Relaxed surfaces of BeRh (Pm-3m)

Miller indices refer to the conventional cell with roughly a = 2.7 Å. A slab's termination, or an adsorbate's site, needn't be the most stable one. Unless it was free, the lattice is the bulk crystal's, which may come from another functional.

A (110) slab (8 Be and 8 Rh atoms), relaxed in r2SCAN:
16
Lattice="2.7643 0 0 0 3.9093 0 0 0 28.0226" pbc="T T F"
Rh 1.382 1.955 7.159
Be 0 0 7.323
Rh 1.382 0 9.147
Be 0 1.955 9.079
Be 0 0 11.114
Rh 1.382 1.955 11.062
Rh 1.382 0 13.039
Be 0 1.955 13.013
Be 0 0 15.01
Rh 1.382 1.955 14.984
Be 0 1.955 16.908
Rh 1.382 0 16.961
Be 0 0 18.944
Rh 1.382 1.955 18.875
Be 0 1.955 20.699
Rh 1.382 0 20.863

A (100) slab (6 Be and 6 Rh atoms), relaxed in r2SCAN with the first 4 atoms held:
12
Lattice="2.7643 0 0 0 2.7643 0 0 0 29.5436" pbc="T T F"
Be 0 0 12.699
Rh 1.382 1.382 14.081
Be 0 0 15.463
Rh 1.382 1.382 16.845
Be 0 0 7.46
Rh 1.382 1.382 8.538
Be 0 0 9.973
Rh 1.382 1.382 11.33
Be 0 0 18.205
Rh 1.382 1.382 19.599
Be 0 0 20.961
Rh 1.382 1.382 22.287

A (210) slab (26 Be and 26 Rh atoms), relaxed in r2SCAN:
52
Lattice="2.7643 0 0 0 12.3623 0 0 0 30.411" pbc="T T F"
Rh 1.382 11.868 7.298
Be 0 1.224 7.978
Be 0 7.703 8.085
Rh 1.382 3.121 8.416
Rh 1.382 9.436 8.365
Be 0 4.934 9.144
Be 0 11.296 9.091
Rh 1.382 6.774 9.548
Rh 1.382 0.704 9.741
Be 0 8.689 10.184
Be 0 2.554 10.274
Rh 1.382 4.352 10.902
Rh 1.382 10.543 10.871
Be 0 6.191 11.497
Be 0 0.004 11.565
Rh 1.382 8.046 12.048
Rh 1.382 1.876 12.154
Be 0 9.896 12.708
Be 0 3.719 12.776
Rh 1.382 5.565 13.338
Rh 1.382 11.745 13.367
Be 0 7.428 13.916
Be 0 1.229 14.006
Rh 1.382 9.261 14.549
Rh 1.382 3.093 14.622
Be 0 4.945 15.206
Be 0 11.126 15.206
Rh 1.382 6.797 15.789
Rh 1.382 0.629 15.862
Be 0 8.661 16.405
Be 0 2.462 16.495
Rh 1.382 10.507 17.044
Rh 1.382 4.325 17.073
Be 0 6.171 17.635
Be 0 12.356 17.703
Rh 1.382 8.014 18.257
Rh 1.382 1.843 18.363
Be 0 9.885 18.846
Be 0 3.699 18.914
Rh 1.382 5.538 19.509
Rh 1.382 11.709 19.54
Be 0 7.336 20.137
Be 0 1.201 20.227
Rh 1.382 9.186 20.67
Rh 1.382 3.116 20.863
Be 0 4.955 21.267
Be 0 10.956 21.32
Rh 1.382 0.454 22.046
Rh 1.382 6.768 21.995
Be 0 2.187 22.326
Be 0 8.666 22.433
Rh 1.382 10.384 23.113

A (310) slab (15 Be and 15 Rh atoms), relaxed in r2SCAN:
30
Lattice="2.7643 0 0 0 8.7415 0 0 0 26.5781" pbc="T T F"
Rh 1.382 4.433 7.292
Be 0 0.211 7.509
Rh 1.382 1.895 8.023
Be 0 6.083 8.172
Rh 1.382 7.852 8.838
Be 0 3.634 9.008
Be 0 0.904 9.734
Rh 1.382 5.309 9.871
Rh 1.382 2.638 10.668
Be 0 7.027 10.715
Rh 1.382 0.019 11.506
Be 0 4.379 11.582
Be 0 1.759 12.407
Rh 1.382 6.138 12.451
Rh 1.382 3.497 13.289
Be 0 7.867 13.289
Rh 1.382 0.855 14.127
Be 0 5.234 14.171
Be 0 2.614 14.996
Rh 1.382 6.975 15.072
Rh 1.382 4.355 15.91
Be 0 8.708 15.864
Rh 1.382 1.684 16.707
Be 0 6.089 16.844
Be 0 3.359 17.57
Rh 1.382 7.882 17.74
Be 0 0.911 18.406
Rh 1.382 5.098 18.555
Be 0 6.782 19.069
Rh 1.382 2.56 19.286
